Relaxed point defects in InYO3 (Ibca)

Each is one defect in a periodic cell, named by the atoms that it adds and removes. Nearby atoms may have rearranged, and its site needn't be the most stable one. Unless it was free, the lattice is the bulk crystal's, which may come from another functional.

O in place of one In atom (In15O49Y16, charge -3), loosely relaxed in r2SCAN:
80
Lattice="-10.3799 0 0 0 -10.3953 0 0 0 10.4152" pbc="T T T"
In -5.238 -5.181 0.032
Y -2.65 -2.959 0.025
In -10.368 -0.005 0.003
Y -7.763 -2.141 0.061
O -6.422 -8.918 0.707
O -3.757 -6.537 1.005
O -8.904 -3.877 1.012
O -5.868 -1.653 1.002
O -1.546 -1.327 1.023
O -0.978 -8.965 1.303
O -9.434 -6.611 1.311
O -4.213 -3.836 1.379
O -9.14 -1.051 1.35
O -3.768 -9.415 1.47
O -6.597 -6.178 1.505
O -1.381 -4.221 1.47
Y -5.24 -7.888 2.25
Y -10.363 -2.552 2.253
In -2.243 -10.387 2.588
In -8.17 -5.2 2.593
In -2.984 -5.186 2.598
Y -0.008 -7.811 2.929
Y -5.295 -2.5 2.892
O -7.181 -1.43 3.646
O -1.386 -6.151 3.714
O -6.595 -4.254 3.706
O -3.817 -0.938 3.7
O -9.163 -9.302 3.819
O -4.206 -6.56 3.834
O -9.485 -3.81 3.86
O -0.997 -1.413 3.874
O -5.943 -8.806 4.066
O -1.567 -9.049 4.161
O -8.915 -6.507 4.18
O -3.77 -3.836 4.177
O -6.224 -1.594 4.811
Y -7.774 -8.235 5.116
In -10.371 -10.378 5.166
In -5.057 -10.267 5.245
Y -2.626 -7.392 5.177
In -5.236 -5.189 5.166
In -0.02 -5.21 5.195
Y -7.844 -3 5.189
Y -2.631 -2.233 5.177
O -6.685 -6.523 6.221
O -1.498 -3.871 6.229
O -8.943 -1.34 6.201
O -3.648 -9.012 6.299
O -0.991 -6.611 6.528
O -9.408 -8.988 6.577
O -6.178 -3.817 6.56
O -4.155 -1.384 6.562
O -6.561 -9.388 6.726
O -3.837 -6.145 6.682
O -9.049 -4.234 6.696
O -1.359 -0.957 6.66
Y -5.214 -7.773 7.484
Y -0.015 -2.58 7.466
In -8.155 -10.391 7.783
In -2.899 -10.389 7.818
In -7.432 -5.19 7.803
In -2.267 -5.18 7.812
Y -10.372 -7.792 8.137
Y -5.225 -2.578 8.128
O -6.591 -0.975 8.841
O -1.349 -9.411 8.933
O -9.016 -6.16 8.909
O -3.844 -4.218 8.935
O -4.156 -8.963 9.04
O -9.416 -1.395 9.012
O -6.163 -6.577 9.067
O -1 -3.757 9.088
O -3.683 -1.325 9.328
O -8.933 -9.051 9.384
O -1.471 -6.5 9.375
O -6.687 -3.869 9.384
In -5.164 -10.39 10.365
Y -2.605 -8.142 10.413
Y -7.773 -7.454 10.41
In -10.376 -5.175 10.411

O in place of one In atom (In15O49Y16, charge -5), loosely relaxed in r2SCAN:
80
Lattice="-10.3799 0 0 0 -10.3953 0 0 0 10.4152" pbc="T T T"
Y -2.607 -8.103 0.016
Y -7.792 -7.395 0.006
In -5.236 -5.154 0.046
Y -2.683 -2.909 0.086
Y -7.692 -2.114 0.295
O -6.423 -8.847 0.732
O -9.1 -3.861 0.761
O -3.754 -6.515 1.022
O -5.654 -1.571 1.017
O -1.523 -1.296 1.026
O -0.986 -8.907 1.295
O -9.437 -6.561 1.307
O -9.162 -0.849 1.309
O -4.227 -3.854 1.42
O -3.761 -9.341 1.506
O -6.614 -6.108 1.499
O -1.412 -4.181 1.506
Y -10.21 -2.499 2.241
Y -5.253 -7.816 2.287
In -8.133 -4.973 2.547
O -7.649 -2.778 2.5
In -2.234 -10.377 2.589
In -2.973 -5.157 2.641
Y -10.344 -7.775 2.921
Y -5.426 -2.553 2.927
O -1.382 -6.181 3.725
O -3.783 -0.937 3.696
O -9.12 -9.283 3.826
O -4.152 -6.572 3.87
O -6.512 -4.472 3.916
O -9.616 -3.807 3.919
O -0.957 -1.382 3.852
O -5.942 -8.753 4.095
O -1.521 -9.043 4.169
O -8.893 -6.474 4.153
O -3.753 -3.836 4.223
O -6.335 -1.492 4.648
Y -7.765 -8.176 5.131
Y -7.791 -2.953 5.052
In -10.343 -10.367 5.159
In -5.138 -10.358 5.223
Y -2.613 -7.43 5.184
In -0.01 -5.218 5.212
Y -2.612 -2.211 5.15
In -5.178 -5.201 5.283
O -1.505 -3.859 6.241
O -8.93 -1.328 6.179
O -3.698 -9.04 6.273
O -6.694 -6.524 6.316
O -1.003 -6.599 6.533
O -9.412 -8.965 6.574
O -6.177 -3.767 6.622
O -4.114 -1.404 6.587
O -3.822 -6.172 6.729
O -9.018 -4.203 6.681
O -1.329 -0.939 6.652
O -6.583 -9.39 6.75
Y -5.238 -7.793 7.497
Y -10.362 -2.58 7.466
In -2.89 -10.383 7.787
In -7.436 -5.121 7.836
In -2.293 -5.123 7.817
In -8.156 -0.009 7.807
Y -10.363 -7.766 8.124
Y -5.245 -2.517 8.176
O -1.363 -9.367 8.91
O -9.03 -6.147 8.882
O -6.585 -0.915 8.929
O -4.14 -8.923 9.047
O -3.872 -4.182 8.958
O -9.411 -1.379 9.006
O -6.159 -6.552 9.085
O -1.091 -3.709 9.066
O -3.64 -1.273 9.318
O -8.928 -8.999 9.363
O -1.499 -6.475 9.356
O -6.679 -3.824 9.445
In -0.015 -10.366 10.364
In -5.136 -10.307 10.378
In -0.085 -5.165 10.385

O in place of one In atom (In15O49Y16, charge +2, atomic moments summing to 2.6 μB), loosely relaxed in r2SCAN:
80
Lattice="-10.3799 0 0 0 -10.3953 0 0 0 10.4152" pbc="T T T"
In -5.229 -5.194 0.002
Y -2.615 -2.939 0.009
Y -7.727 -2.245 -0.001
O -6.509 -9.042 0.795
O -3.746 -6.498 1.02
O -1.346 -1.328 1.023
O -8.938 -3.768 1.065
O -5.936 -1.561 1.173
O -0.925 -8.964 1.278
O -9.418 -6.539 1.302
O -4.287 -3.744 1.339
O -3.727 -9.42 1.468
O -6.589 -6.202 1.481
O -1.441 -4.228 1.517
O -8.957 -0.764 1.746
Y -5.198 -7.868 2.177
Y -0.082 -2.714 2.343
In -8.12 -5.199 2.602
In -3.025 -5.199 2.603
O -8.178 -0.005 2.605
In -2.184 -0.002 2.602
Y -0.083 -7.684 2.861
Y -5.2 -2.527 3.023
O -8.953 -9.633 3.46
O -1.444 -6.174 3.689
O -6.589 -4.194 3.725
O -3.726 -0.978 3.737
O -4.294 -6.659 3.87
O -9.418 -3.859 3.904
O -0.928 -1.435 3.926
O -5.92 -8.826 4.039
O -8.938 -6.63 4.14
O -1.346 -9.071 4.181
O -3.747 -3.903 4.187
O -6.502 -1.354 4.415
Y -7.727 -8.151 5.208
Y -2.616 -7.463 5.197
In -10.375 -5.229 5.233
In -5.23 -5.203 5.206
Y -7.796 -2.949 5.236
Y -2.585 -2.291 5.239
In -0.11 -0.054 5.345
In -5.115 -0.026 5.273
O -3.689 -9.088 6.246
O -6.686 -6.54 6.218
O -1.442 -3.897 6.265
O -8.945 -1.323 6.289
O -9.407 -8.973 6.413
O -0.996 -6.63 6.489
O -6.176 -3.809 6.554
O -4.165 -1.453 6.565
O -6.558 -9.396 6.717
O -3.825 -6.173 6.664
O -9.007 -4.23 6.708
O -1.382 -1.033 6.767
Y -5.183 -7.784 7.489
Y -10.368 -2.637 7.547
In -7.43 -5.198 7.811
In -2.272 -5.199 7.81
In -8.104 -0.002 7.809
In -2.951 -0.003 7.812
Y -10.369 -7.761 8.074
Y -5.184 -2.615 8.133
O -1.382 -9.365 8.854
O -9.009 -6.165 8.914
O -6.559 -1.001 8.902
O -3.825 -4.227 8.957
O -4.167 -8.946 9.059
O -6.176 -6.59 9.068
O -0.995 -3.768 9.131
O -9.406 -1.422 9.205
O -8.944 -9.074 9.328
O -1.442 -6.501 9.355
O -6.685 -3.857 9.405
O -3.691 -1.312 9.379
In -0.109 -10.344 10.274
In -5.119 -10.374 10.352
Y -2.583 -8.106 10.382
Y -7.798 -7.448 10.383
In -10.376 -5.167 10.388

O in place of one In atom (In15O49Y16, charge -2, atomic moments summing to 0.9 μB), loosely relaxed in r2SCAN:
80
Lattice="-10.3799 0 0 0 -10.3953 0 0 0 10.4152" pbc="T T T"
Y -2.599 -8.15 0.009
In -5.231 -5.193 0.018
Y -7.801 -2.163 0.045
In -10.376 -0.01 0.004
O -6.421 -8.92 0.716
O -3.757 -6.536 0.998
O -8.916 -3.885 1.014
O -1.562 -1.336 1.033
O -5.943 -1.614 1.117
O -0.979 -8.979 1.315
O -9.427 -6.628 1.315
O -9.167 -1.068 1.341
O -4.199 -3.824 1.354
O -3.775 -9.428 1.485
O -6.588 -6.169 1.505
O -1.384 -4.236 1.46
Y -5.23 -7.882 2.254
Y -0.009 -2.568 2.253
In -8.168 -5.204 2.582
In -2.961 -5.207 2.583
In -2.249 0 2.595
Y -10.377 -7.833 2.931
Y -5.197 -2.573 2.876
O -7.254 -1.275 3.553
O -1.368 -6.165 3.706
O -6.589 -4.179 3.689
O -3.844 -0.964 3.72
O -4.198 -6.538 3.824
O -9.156 -9.336 3.851
O -9.478 -3.817 3.862
O -1.009 -1.417 3.881
O -5.926 -8.791 4.082
O -1.569 -9.06 4.163
O -8.893 -6.517 4.173
O -3.748 -3.837 4.167
O -6.407 -1.404 4.683
Y -7.763 -8.232 5.141
In -0.008 -10.377 5.189
Y -2.614 -7.387 5.17
In -5.227 -5.19 5.167
In -0.017 -5.232 5.188
Y -7.876 -3.035 5.195
Y -2.612 -2.24 5.197
In -5.001 -10.22 5.252
O -6.672 -6.506 6.221
O -1.487 -3.88 6.226
O -8.926 -1.353 6.183
O -3.618 -9.004 6.316
O -0.982 -6.624 6.525
O -6.184 -3.782 6.523
O -4.188 -1.371 6.544
O -9.393 -9.005 6.594
O -6.543 -9.398 6.74
O -3.832 -6.139 6.672
O -9.036 -4.241 6.685
O -1.368 -0.971 6.681
Y -5.2 -7.766 7.491
Y -0.009 -2.59 7.467
In -8.148 -10.392 7.797
In -2.906 -10.392 7.839
In -7.427 -5.193 7.808
In -2.256 -5.192 7.81
Y -10.369 -7.801 8.142
Y -5.225 -2.582 8.127
O -1.349 -9.423 8.943
O -9.013 -6.164 8.906
O -3.839 -4.218 8.921
O -6.586 -0.982 8.877
O -4.155 -8.966 9.047
O -9.409 -1.398 9.003
O -6.163 -6.576 9.063
O -0.981 -3.77 9.08
O -8.932 -9.061 9.399
O -1.472 -6.511 9.375
O -6.676 -3.863 9.382
O -3.714 -1.33 9.352
In -5.178 -10.381 10.375
Y -7.774 -7.455 10.404
In -10.372 -5.195 10.411
Y -2.619 -2.969 10.412

O in place of one In atom (In15O49Y16, charge -4, atomic moments summing to 0.9 μB), loosely relaxed in r2SCAN:
80
Lattice="-10.3799 0 0 0 -10.3953 0 0 0 10.4152" pbc="T T T"
Y -2.599 -8.108 0.016
In -5.237 -5.154 0.045
Y -2.667 -2.916 0.068
Y -7.694 -2.133 0.208
O -6.417 -8.859 0.708
O -9.001 -3.914 0.874
O -3.757 -6.51 1.016
O -5.732 -1.549 1.032
O -1.493 -1.307 1.021
O -0.973 -8.943 1.302
O -9.458 -6.608 1.303
O -9.119 -0.924 1.34
O -4.232 -3.821 1.409
O -3.754 -9.357 1.496
O -6.621 -6.13 1.501
O -1.395 -4.187 1.499
Y -5.25 -7.843 2.271
Y -10.253 -2.528 2.26
In -2.224 -10.383 2.586
In -8.206 -5.127 2.572
In -2.986 -5.148 2.626
O -7.721 -2.515 2.641
Y -10.364 -7.81 2.938
Y -5.369 -2.46 2.94
O -1.394 -6.174 3.715
O -3.767 -0.933 3.7
O -9.131 -9.316 3.83
O -6.593 -4.329 3.764
O -4.201 -6.536 3.85
O -9.573 -3.854 3.896
O -0.951 -1.399 3.868
O -5.93 -8.769 4.087
O -1.542 -9.043 4.174
O -8.905 -6.515 4.168
O -3.786 -3.817 4.21
O -6.3 -1.479 4.703
Y -7.759 -8.216 5.128
Y -7.81 -2.891 5.093
In -10.367 -10.356 5.183
In -5.108 -10.334 5.248
Y -2.639 -7.405 5.172
In -5.229 -5.17 5.209
In -0.014 -5.225 5.222
Y -2.607 -2.219 5.166
O -6.685 -6.504 6.249
O -1.494 -3.861 6.245
O -8.942 -1.311 6.207
O -3.683 -9.025 6.283
O -1.009 -6.61 6.529
O -9.406 -8.965 6.585
O -6.184 -3.775 6.571
O -4.092 -1.396 6.594
O -3.836 -6.136 6.693
O -9.021 -4.195 6.676
O -1.327 -0.942 6.668
O -6.575 -9.366 6.768
Y -5.222 -7.762 7.488
Y -10.365 -2.579 7.481
In -8.148 -10.392 7.813
In -2.885 -10.375 7.802
In -7.434 -5.134 7.808
In -2.29 -5.139 7.815
Y -10.37 -7.771 8.13
Y -5.228 -2.534 8.138
O -1.351 -9.381 8.929
O -9.025 -6.146 8.882
O -6.58 -0.943 8.9
O -4.134 -8.916 9.042
O -3.857 -4.182 8.952
O -9.391 -1.399 9.044
O -6.164 -6.542 9.068
O -1.052 -3.725 9.083
O -3.653 -1.28 9.332
O -8.936 -9.022 9.382
O -1.489 -6.476 9.363
O -6.674 -3.83 9.417
In -10.378 -10.378 10.387
In -5.136 -10.32 10.358
Y -7.785 -7.408 10.408
In -0.053 -5.167 10.394

Y in place of one O atom (In16O47Y17, charge +1), loosely relaxed in r2SCAN:
80
Lattice="-10.3799 0 0 0 -10.3953 0 0 0 10.4152" pbc="T T T"
Y -2.522 -8.138 0.015
Y -7.786 -7.483 0.048
O -1.415 -1.332 0.91
O -8.969 -3.817 0.992
O -3.849 -6.666 1.122
O -0.771 -8.901 1.241
O -9.405 -6.552 1.336
O -4.213 -3.856 1.301
O -6.685 -5.887 1.369
O -9.097 -1.032 1.406
O -1.401 -4.239 1.464
O -6.282 -1.501 1.51
O -6.9 -8.852 1.634
Y -0.083 -2.596 2.234
Y -5.066 -10.243 2.354
In -2.106 -10.211 2.549
Y -5.517 -7.227 2.505
In -2.896 -5.222 2.601
In -8.288 -5.125 2.592
In -7.827 -0.13 2.693
Y -10.326 -7.759 2.948
Y -5.302 -2.911 2.947
O -1.349 -6.175 3.713
O -4.04 -1.176 3.687
O -6.631 -4.403 3.804
O -1.006 -1.322 3.806
O -9.026 -9.388 3.85
O -9.464 -3.753 3.885
O -5.898 -8.944 4.017
O -4.171 -6.529 3.972
O -8.875 -6.52 4.202
O -3.717 -3.916 4.177
O -6.736 -1.307 4.175
O -1.284 -8.997 4.292
Y -2.588 -2.25 5.115
Y -2.558 -7.474 5.203
In -0.005 -5.212 5.225
Y -7.825 -2.989 5.236
In -10.377 -10.388 5.264
Y -7.753 -8.157 5.261
In -5.128 -5.18 5.333
In -5.26 -0.092 5.402
O -3.702 -9.126 6.152
O -1.473 -3.879 6.204
O -8.925 -1.341 6.215
O -6.641 -6.513 6.26
O -6.172 -3.778 6.517
O -4.167 -1.494 6.482
O -9.346 -8.975 6.583
O -0.946 -6.625 6.56
O -1.331 -1.018 6.629
O -3.768 -6.174 6.711
O -9.011 -4.247 6.71
O -6.548 -9.42 6.769
Y -5.134 -7.769 7.448
Y -0.007 -2.627 7.479
In -2.79 -10.361 7.695
In -7.442 -5.226 7.833
In -2.196 -5.219 7.811
In -8.147 -0.036 7.801
Y -5.117 -2.676 8.079
Y -10.327 -7.796 8.156
O -3.878 -8.823 8.85
O -6.543 -1.103 8.768
O -1.265 -9.425 8.905
O -3.788 -4.288 8.926
O -8.982 -6.189 8.965
O -9.36 -1.455 9.049
O -6.147 -6.705 9.112
O -0.974 -3.802 9.076
O -3.572 -1.369 9.146
O -8.815 -9.109 9.403
O -1.455 -6.534 9.433
O -6.626 -3.904 9.351
In -5.089 -10.317 9.894
In -5.162 -5.227 10.323
In -10.36 -0.028 10.329
In -10.368 -5.186 10.399
Y -2.593 -2.939 10.388
Y -7.741 -2.267 10.386

Y in place of one O atom (In16O47Y17, charge +3), loosely relaxed in r2SCAN:
80
Lattice="-10.3799 0 0 0 -10.3953 0 0 0 10.4152" pbc="T T T"
Y -2.532 -8.127 0.032
O -1.36 -1.337 0.911
O -8.958 -3.837 0.994
O -6.368 -9.026 1.136
O -3.809 -6.632 1.116
O -0.812 -8.921 1.25
O -9.401 -6.585 1.323
O -4.2 -3.878 1.302
O -5.972 -1.366 1.254
O -6.697 -5.943 1.371
O -9.003 -1.021 1.412
O -1.389 -4.229 1.476
Y -0.045 -2.614 2.25
Y -5.451 -7.235 2.439
Y -4.984 -10.263 2.509
In -2.04 -10.297 2.52
In -2.875 -5.216 2.619
In -8.275 -5.143 2.598
In -7.772 -0.05 2.668
Y -10.375 -7.734 2.944
Y -5.239 -2.914 2.93
O -1.365 -6.173 3.748
O -9.027 -9.346 3.786
O -6.601 -4.369 3.76
O -0.98 -1.356 3.825
O -3.927 -1.124 3.779
O -6.032 -8.952 3.913
O -9.439 -3.761 3.882
O -4.173 -6.557 3.974
O -6.635 -1.292 4.025
O -1.359 -9.034 4.239
O -8.893 -6.512 4.194
O -3.72 -3.901 4.182
Y -2.564 -7.48 5.239
In 0 -5.205 5.23
Y -7.808 -2.979 5.2
Y -2.56 -2.258 5.178
In -0.032 -10.385 5.253
Y -7.795 -8.117 5.271
In -5.128 -5.192 5.329
In -5.27 -0.083 5.483
O -1.458 -3.887 6.218
O -8.913 -1.324 6.166
O -3.731 -9.118 6.279
O -6.625 -6.527 6.267
O -6.166 -3.767 6.5
O -9.398 -8.972 6.558
O -0.951 -6.623 6.558
O -4.168 -1.483 6.559
O -3.778 -6.193 6.743
O -8.986 -4.229 6.681
O -1.349 -1.007 6.69
O -6.579 -9.411 6.76
Y -5.151 -7.765 7.506
Y -10.374 -2.634 7.473
In -7.449 -5.211 7.807
In -2.198 -5.208 7.813
In -8.213 -0.023 7.767
In -2.869 -0.021 7.806
Y -5.15 -2.696 8.106
Y -10.372 -7.791 8.151
O -6.625 -1.074 8.778
O -1.365 -9.402 8.92
O -8.996 -6.188 8.938
O -3.782 -4.25 8.92
O -9.376 -1.45 9.049
O -4.166 -8.94 9.145
O -6.16 -6.647 9.103
O -0.972 -3.793 9.079
O -3.741 -1.316 9.338
O -8.839 -9.103 9.401
O -1.474 -6.534 9.431
O -6.643 -3.898 9.353
In -5.351 -0.009 9.982
In -5.155 -5.212 10.32
In -10.362 -0.015 10.319
Y -7.8 -7.427 10.395
In -0.004 -5.191 10.401
Y -2.587 -2.942 10.402
Y -7.785 -2.298 10.367

Y in place of one O atom (In16O47Y17, charge +5), loosely relaxed in r2SCAN:
80
Lattice="-10.3799 0 0 0 -10.3953 0 0 0 10.4152" pbc="T T T"
O -8.965 -3.873 0.967
O -1.41 -1.364 0.975
O -6.186 -8.942 1.136
O -3.865 -6.69 1.187
O -9.452 -6.659 1.28
O -6.746 -5.912 1.319
O -4.202 -3.913 1.263
O -6.091 -1.282 1.322
O -1.171 -8.997 1.36
O -1.412 -4.289 1.44
O -9.094 -1.041 1.428
Y -0.04 -2.746 2.24
Y -5.555 -7.138 2.524
Y -5.014 -10.227 2.595
In -2.873 -5.252 2.624
In -8.281 -5.169 2.576
In -7.827 -0.168 2.706
In -1.74 -0.143 2.686
Y -0.026 -7.747 2.921
Y -5.191 -2.924 2.863
O -3.525 -1.113 3.312
O -1.351 -6.199 3.749
O -6.558 -4.373 3.709
O -9.033 -9.372 3.78
O -9.381 -3.81 3.859
O -6.022 -8.914 3.981
O -4.14 -6.554 3.984
O -0.753 -1.496 3.954
O -6.404 -1.201 4.017
O -1.412 -9.12 4.236
O -8.9 -6.544 4.151
O -3.712 -3.871 4.167
In -10.364 -5.211 5.216
Y -7.774 -3.002 5.196
Y -2.546 -2.257 5.167
Y -7.822 -8.087 5.294
Y -2.55 -7.478 5.262
In -5.099 -5.169 5.328
In -10.37 -0.004 5.331
In -5.363 -10.379 5.627
O -6.614 -6.501 6.236
O -1.445 -3.868 6.18
O -8.83 -1.319 6.183
O -3.748 -9.104 6.3
O -0.931 -6.611 6.547
O -6.153 -3.757 6.488
O -4.199 -1.462 6.468
O -9.412 -8.971 6.582
O -8.968 -4.225 6.646
O -3.755 -6.176 6.731
O -1.364 -1.003 6.714
O -6.638 -9.33 6.867
Y -5.15 -7.707 7.513
Y -10.359 -2.637 7.454
In -7.443 -5.195 7.793
In -2.194 -5.165 7.773
In -8.253 -0.01 7.826
In -2.88 -0.012 7.824
Y -5.161 -2.673 8.092
Y -10.373 -7.773 8.152
O -6.65 -1.065 8.786
O -1.382 -9.377 8.939
O -8.98 -6.193 8.919
O -3.793 -4.232 8.893
O -6.165 -6.613 9.086
O -0.966 -3.782 9.059
O -9.431 -1.441 9.066
O -4.19 -8.93 9.155
O -6.652 -3.864 9.335
O -1.485 -6.497 9.382
O -3.783 -1.286 9.369
O -8.9 -9.117 9.486
In -5.417 -10.366 9.984
In -5.182 -5.199 10.3
In -0.074 -0.023 10.324
Y -2.583 -8.013 10.365
Y -7.787 -7.429 10.376
In -10.375 -5.205 10.359
Y -2.599 -2.967 10.379
Y -7.825 -2.298 10.352

Y in place of one O atom (In16O47Y17, charge +2, atomic moments summing to 0.8 μB), loosely relaxed in r2SCAN:
80
Lattice="-10.3799 0 0 0 -10.3953 0 0 0 10.4152" pbc="T T T"
Y -2.567 -8.13 0.022
Y -7.795 -7.468 0.024
O -1.429 -1.348 0.928
O -8.977 -3.829 0.976
O -3.887 -6.669 1.147
O -0.852 -8.937 1.263
O -9.424 -6.583 1.319
O -6.723 -5.873 1.327
O -4.22 -3.858 1.289
O -6.218 -1.417 1.441
O -9.105 -1.042 1.398
O -1.403 -4.263 1.46
O -6.803 -8.867 1.566
Y -0.076 -2.632 2.233
Y -5.081 -10.184 2.458
Y -5.57 -7.146 2.545
In -2.062 -10.316 2.553
In -2.894 -5.228 2.608
In -8.295 -5.128 2.576
In -7.836 -0.105 2.646
Y -10.349 -7.763 2.939
Y -5.261 -2.878 2.928
O -1.342 -6.18 3.721
O -3.922 -1.106 3.662
O -9.024 -9.382 3.833
O -6.592 -4.396 3.753
O -0.965 -1.362 3.822
O -9.439 -3.761 3.872
O -4.146 -6.514 3.974
O -5.907 -8.872 4.064
O -6.664 -1.264 4.112
O -1.337 -9.042 4.25
O -8.87 -6.523 4.178
O -3.712 -3.886 4.167
Y -2.566 -2.253 5.138
Y -2.554 -7.476 5.212
In -10.373 -5.214 5.219
Y -7.803 -2.977 5.202
Y -7.776 -8.14 5.282
In -5.112 -5.168 5.334
In -10.371 0.001 5.262
In -5.27 -0.059 5.453
O -3.701 -9.115 6.206
O -1.459 -3.884 6.202
O -8.885 -1.338 6.209
O -6.631 -6.506 6.256
O -6.166 -3.759 6.492
O -4.175 -1.486 6.478
O -9.371 -8.987 6.588
O -0.94 -6.63 6.552
O -1.318 -1.017 6.644
O -3.767 -6.182 6.717
O -8.99 -4.24 6.676
O -6.568 -9.41 6.79
Y -5.142 -7.766 7.469
Y -10.365 -2.636 7.468
In -2.802 -10.376 7.71
In -7.449 -5.222 7.815
In -2.196 -5.219 7.802
In -8.148 -0.031 7.822
Y -5.129 -2.682 8.074
Y -10.355 -7.803 8.16
O -1.318 -9.42 8.921
O -4.002 -8.898 8.946
O -8.995 -6.194 8.942
O -3.799 -4.288 8.913
O -6.505 -1.045 8.851
O -9.354 -1.455 9.045
O -6.16 -6.686 9.102
O -0.965 -3.81 9.063
O -3.564 -1.4 9.151
O -6.642 -3.888 9.325
O -8.848 -9.113 9.42
O -1.484 -6.541 9.429
In -5.019 -0.054 10.002
In -5.176 -5.22 10.315
In -0.009 -0.035 10.323
In -10.376 -5.205 10.385
Y -2.586 -2.979 10.38
Y -7.754 -2.273 10.383

Y in place of one O atom (In16O47Y17, charge +4, atomic moments summing to 0.6 μB), loosely relaxed in r2SCAN:
80
Lattice="-10.3799 0 0 0 -10.3953 0 0 0 10.4152" pbc="T T T"
Y -2.565 -8.092 0.015
O -8.959 -3.861 0.976
O -1.407 -1.349 0.965
O -3.845 -6.649 1.139
O -6.38 -9.014 1.183
O -0.966 -8.98 1.319
O -9.433 -6.624 1.307
O -6.723 -5.931 1.347
O -4.2 -3.895 1.275
O -6.012 -1.325 1.283
O -9.04 -1.035 1.418
O -1.4 -4.257 1.459
Y -0.031 -2.682 2.244
Y -5.498 -7.196 2.472
Y -4.984 -10.243 2.561
In -8.274 -5.157 2.589
In -2.875 -5.232 2.62
In -7.776 -0.056 2.634
In -1.887 -0.053 2.625
Y -0.005 -7.743 2.942
Y -5.201 -2.914 2.891
O -3.628 -1.155 3.455
O -1.359 -6.189 3.749
O -6.581 -4.356 3.73
O -9.015 -9.358 3.784
O -9.407 -3.787 3.87
O -0.833 -1.432 3.898
O -5.999 -8.925 3.971
O -4.16 -6.551 3.973
O -6.487 -1.224 4.016
O -1.401 -9.088 4.232
O -8.895 -6.525 4.178
O -3.717 -3.892 4.181
Y -2.566 -7.475 5.248
In -10.37 -5.207 5.225
Y -7.786 -2.976 5.188
Y -2.542 -2.264 5.167
In -10.378 -10.394 5.289
Y -7.81 -8.097 5.288
In -5.122 -5.178 5.323
In -5.345 -0.011 5.57
O -1.448 -3.88 6.202
O -8.862 -1.317 6.185
O -3.747 -9.108 6.295
O -6.621 -6.508 6.255
O -6.166 -3.757 6.488
O -4.196 -1.469 6.473
O -9.412 -8.968 6.569
O -0.947 -6.619 6.552
O -3.771 -6.181 6.733
O -8.974 -4.22 6.656
O -1.355 -1.006 6.699
O -6.621 -9.353 6.833
Y -5.152 -7.726 7.521
Y -10.364 -2.636 7.464
In -7.453 -5.199 7.799
In -2.199 -5.192 7.796
In -8.238 -0.012 7.809
In -2.875 -0.016 7.807
Y -5.157 -2.679 8.085
Y -0.007 -7.785 8.155
O -6.635 -1.065 8.786
O -1.382 -9.4 8.939
O -9.001 -6.188 8.924
O -3.792 -4.238 8.899
O -6.174 -6.629 9.1
O -0.971 -3.792 9.068
O -9.406 -1.45 9.065
O -4.192 -8.933 9.158
O -6.644 -3.878 9.336
O -3.756 -1.306 9.332
O -8.885 -9.106 9.444
O -1.495 -6.527 9.417
In -5.376 -10.392 10
In -5.17 -5.203 10.306
In -0.029 -0.024 10.332
Y -7.808 -7.425 10.387
In -0.008 -5.204 10.382
Y -2.597 -2.958 10.386
Y -7.799 -2.302 10.36

In in place of one O atom (In17O47Y16, charge +1), loosely relaxed in r2SCAN:
80
Lattice="-10.3799 0 0 0 -10.3953 0 0 0 10.4152" pbc="T T T"
Y -2.549 -8.133 0.013
Y -2.613 -2.929 0.001
O -9.005 -3.834 0.989
O -1.431 -1.293 0.987
O -3.847 -6.641 1.065
O -0.801 -8.886 1.273
O -9.45 -6.517 1.329
O -4.225 -3.849 1.299
O -6.976 -8.799 1.354
O -6.694 -5.888 1.352
O -6.334 -1.549 1.408
O -1.421 -4.22 1.483
O -9.077 -0.981 1.462
Y -0.036 -2.602 2.246
In -4.338 -10.029 2.341
Y -5.52 -7.35 2.35
In -2.939 -5.222 2.604
In -8.262 -5.12 2.589
In -7.516 -0.068 2.591
In -1.763 -10.24 2.695
Y -5.323 -2.81 2.92
Y -10.253 -7.745 2.963
O -1.37 -6.204 3.694
O -4.025 -1.183 3.713
O -8.921 -9.439 3.778
O -5.873 -9.113 3.8
O -6.628 -4.357 3.778
O -4.241 -6.588 3.916
O -9.473 -3.789 3.878
O -0.907 -1.377 3.906
O -8.845 -6.524 4.203
O -3.736 -3.92 4.179
O -6.731 -1.377 4.209
O -1.155 -8.987 4.38
Y -7.718 -8.194 5.213
Y -2.598 -7.498 5.171
In -0.024 -5.224 5.215
Y -7.824 -3.004 5.221
Y -2.593 -2.267 5.156
In -5.159 -5.203 5.281
In -5.259 -0.139 5.329
In -10.269 -0.013 5.313
O -3.714 -9.138 6.206
O -6.629 -6.557 6.242
O -1.484 -3.882 6.213
O -8.882 -1.347 6.283
O -0.996 -6.624 6.528
O -6.176 -3.8 6.523
O -4.176 -1.495 6.52
O -9.297 -8.942 6.572
O -6.532 -9.45 6.699
O -3.793 -6.213 6.697
O -9.037 -4.253 6.692
O -1.348 -1.003 6.674
Y -5.148 -7.813 7.487
Y -0.018 -2.625 7.488
In -7.459 -5.23 7.79
In -2.246 -5.208 7.791
In -8.13 -0.001 7.826
In -2.88 -0.006 7.772
Y -0.004 -7.793 8.111
Y -5.177 -2.644 8.106
O -1.346 -9.409 8.927
O -9.073 -6.148 8.901
O -3.818 -4.245 8.912
O -6.554 -0.991 8.903
O -4.108 -8.944 9.059
O -6.179 -6.649 9.077
O -1.016 -3.786 9.08
O -9.403 -1.421 9.056
O -6.684 -3.878 9.326
O -3.679 -1.358 9.268
O -8.881 -9.064 9.362
O -1.516 -6.54 9.405
In -5.211 -0.049 10.229
In -5.2 -5.181 10.316
In -10.339 -10.394 10.357
Y -7.866 -7.384 10.395
In -0.054 -5.178 10.396
Y -7.825 -2.283 10.394
